Relaxed structures: Pa-3 FeS2(100) on F-43m GaAs(100)

1 cell of FeS2(100) on 2 of GaAs(100), with [001] along [001]; the film is strained by +4.8% and +4.8% in the plane and −1.3% along its normal. The learned potential PET-MAD placed the film on the substrate, for up to three pairs of terminations. DFT then relaxed up to 6 Å on each side of the interface, with the rest of the substrate held and the rest of the film rigid, and the same atoms of each slab alone.

The interface (16 As, 18 Fe, 16 Ga and 36 S atoms), relaxed in r2SCAN+rVV10:
86
Lattice="3.9949 3.9949 0 -3.9949 3.9949 0 0 0 57.6" pbc="T T F"
Ga -3.994 3.994 6.624
As -0.006 2.286 6.719
As -0.003 5.702 6.718
Ga 1.994 1.995 8.226
Ga 1.993 5.991 8.225
As -2 3.992 9.674
As 1.999 3.991 9.672
Ga 0 0 11.081
Ga 0 3.995 11.081
As 0 1.998 12.494
As 0 5.992 12.494
Ga -1.998 1.998 13.906
Ga 1.998 1.998 13.906
As -1.998 3.995 15.318
As 1.997 3.995 15.318
Ga 0 0 16.731
Ga 0 3.995 16.731
As 0 1.998 18.143
As 0 5.992 18.143
Ga -1.998 1.998 19.556
Ga 1.998 1.998 19.556
As -1.998 3.995 20.968
As 1.997 3.995 20.968
Ga -0.001 4.014 22.361
Ga -0.001 7.979 22.397
As -0.044 2.029 23.765
As 0.005 5.968 23.812
Ga 1.942 2.06 25.173
Ga -1.972 2.048 25.29
As 2.474 3.932 26.669
As -2.22 4.101 26.681
Ga 0.15 4.292 26.822
S -0.339 2.602 28.636
S 0.608 5.714 28.677
Fe -2.334 3.627 29.175
Fe 1.585 3.71 29.178
S -0.317 0.743 29.747
S -1.291 5.698 29.724
S -2.33 2.788 31.242
S 0.753 3.691 31.236
Fe -0.334 1.677 31.841
Fe -0.353 5.69 31.839
S 2.563 3.685 32.446
S -2.341 4.597 32.449
S -0.348 2.591 33.913
S 0.558 5.679 33.91
Fe -2.344 3.685 34.511
Fe 1.648 3.684 34.512
S -0.349 0.782 35.113
S -1.25 5.686 35.112
S -2.346 2.781 36.571
S 0.746 3.69 36.571
Fe -0.348 1.686 37.174
Fe -0.347 5.684 37.172
S 2.554 3.681 37.773
S -2.345 4.589 37.771
S -0.348 2.591 39.234
S 0.558 5.679 39.231
Fe -2.344 3.685 39.832
Fe 1.648 3.684 39.833
S -0.349 0.782 40.434
S -1.25 5.686 40.433
S -2.346 2.781 41.892
S 0.746 3.69 41.892
Fe -0.348 1.686 42.495
Fe -0.347 5.684 42.493
S 2.554 3.681 43.094
S -2.345 4.589 43.093
S -0.348 2.591 44.555
S 0.558 5.679 44.552
Fe -2.344 3.685 45.153
Fe 1.648 3.684 45.154
S -0.349 0.782 45.755
S -1.25 5.686 45.754
S -2.35 2.76 47.204
S 0.723 3.679 47.203
Fe -0.357 1.68 47.804
Fe -0.354 5.676 47.803
S 2.557 3.681 48.38
S -2.348 4.593 48.382
S -0.337 2.624 49.958
S 0.588 5.691 49.955
Fe 1.759 3.675 50.347
Fe -2.354 3.794 50.349
S -0.34 0.698 51.01
S -1.338 5.692 51.01

The strained slab of Pa-3 FeS2(100) alone (18 Fe and 36 S atoms), relaxed in r2SCAN+rVV10:
54
Lattice="3.9949 3.9949 0 -3.9949 3.9949 0 0 0 35.84" pbc="T T F"
S -0.344 2.718 6.706
S 0.668 5.707 6.706
Fe -2.331 3.591 7.364
Fe 1.534 3.716 7.364
S -0.353 0.776 7.768
S -1.275 5.697 7.767
S -2.337 2.789 9.34
S 0.733 3.711 9.34
Fe -0.348 1.7 9.926
Fe -0.352 5.701 9.925
S 2.558 3.698 10.537
S -2.35 4.614 10.538
S -0.357 2.601 12.001
S 0.548 5.69 11.998
Fe -2.353 3.695 12.6
Fe 1.638 3.694 12.6
S -0.359 0.792 13.201
S -1.26 5.697 13.2
S -2.355 2.791 14.66
S 0.736 3.7 14.659
Fe -0.357 1.696 15.262
Fe -0.357 5.694 15.261
S 2.544 3.691 15.862
S -2.354 4.599 15.86
S -0.357 2.601 17.323
S 0.548 5.69 17.32
Fe -2.353 3.695 17.921
Fe 1.638 3.694 17.921
S -0.359 0.792 18.523
S -1.26 5.697 18.521
S -2.355 2.791 19.981
S 0.736 3.7 19.981
Fe -0.357 1.696 20.583
Fe -0.357 5.694 20.582
S 2.544 3.691 21.183
S -2.354 4.599 21.181
S -0.357 2.601 22.644
S 0.548 5.69 22.641
Fe -2.353 3.695 23.242
Fe 1.638 3.694 23.243
S -0.359 0.792 23.844
S -1.26 5.697 23.843
S -2.359 2.77 25.293
S 0.714 3.689 25.292
Fe -0.367 1.69 25.892
Fe -0.364 5.686 25.891
S 2.547 3.691 26.468
S -2.358 4.603 26.471
S -0.346 2.634 28.047
S 0.578 5.702 28.044
Fe 1.749 3.686 28.435
Fe -2.364 3.804 28.438
S -0.35 0.708 29.098
S -1.347 5.702 29.099

The interface (16 As, 18 Fe, 16 Ga and 36 S atoms), relaxed in r2SCAN+rVV10:
86
Lattice="3.9949 3.9949 0 -3.9949 3.9949 0 0 0 60.48" pbc="T T F"
As 0.002 5.972 7.116
Ga -1.498 5.989 8.901
Ga 1.494 5.989 8.908
As -1.999 3.994 10.228
As 1.998 3.991 10.229
Ga 0 0.022 11.661
Ga -0.001 3.974 11.66
As 0 1.998 13.076
As 0 5.992 13.076
Ga -1.998 1.998 14.488
Ga 1.998 1.998 14.488
As -1.998 3.995 15.9
As 1.997 3.995 15.9
Ga 0 0 17.313
Ga 0 3.995 17.313
As 0 1.998 18.725
As 0 5.992 18.725
Ga -1.998 1.998 20.138
Ga 1.998 1.998 20.138
As -1.998 3.995 21.55
As 1.997 3.995 21.55
Ga 0 0 22.963
Ga 0 3.995 22.963
As -0.003 2.007 24.349
As -0.025 5.986 24.385
Ga 1.955 2.031 25.809
Ga 2.006 5.981 25.756
As -2.064 3.977 27.154
As 2.039 4.034 27.221
Ga -0.047 4.11 28.472
Ga 0.051 7.905 28.74
As 0.09 2.148 29.838
S -0.149 5.847 29.964
S -2.472 4.004 31.047
Fe 2.066 2.132 31.52
Fe -1.432 2.182 31.662
S 3.411 4.059 32.128
S 0.351 3.068 32.319
S -1.653 5.188 33.579
S 1.411 6.069 33.607
Fe -3.685 4.049 34.23
Fe 0.323 4.112 34.191
S 2.336 2.981 34.831
S -0.793 2.054 34.86
S -2.769 4.075 36.301
S 0.321 4.981 36.304
Fe -1.679 2.079 36.903
Fe -1.675 6.075 36.903
S 0.32 3.172 37.505
S 3.413 4.082 37.503
S -1.677 5.171 38.963
S 1.414 6.08 38.963
Fe -3.673 4.08 39.564
Fe 0.321 4.076 39.565
S -0.772 2.076 40.165
S 2.319 2.984 40.163
S -2.769 4.075 41.623
S 0.321 4.981 41.626
Fe -1.679 2.079 42.224
Fe -1.675 6.075 42.224
S 0.32 3.172 42.826
S 3.413 4.082 42.825
S -1.677 5.171 44.284
S 1.414 6.08 44.284
Fe -3.673 4.08 44.885
Fe 0.321 4.076 44.887
S -0.772 2.076 45.486
S 2.319 2.984 45.484
S -2.769 4.075 46.944
S 0.321 4.981 46.947
Fe -1.679 2.079 47.546
Fe -1.675 6.075 47.545
S 0.32 3.172 48.147
S 3.413 4.082 48.146
S -1.681 5.15 49.596
S 1.392 6.069 49.595
Fe -3.68 4.071 50.194
Fe 0.312 4.07 50.195
S -0.769 2.076 50.771
S 2.315 2.988 50.774
S -2.739 4.087 52.347
S 0.332 5.014 52.35
Fe -1.567 2.071 52.738
Fe -1.685 6.184 52.741
S 0.328 3.089 53.401
S 3.326 4.088 53.402
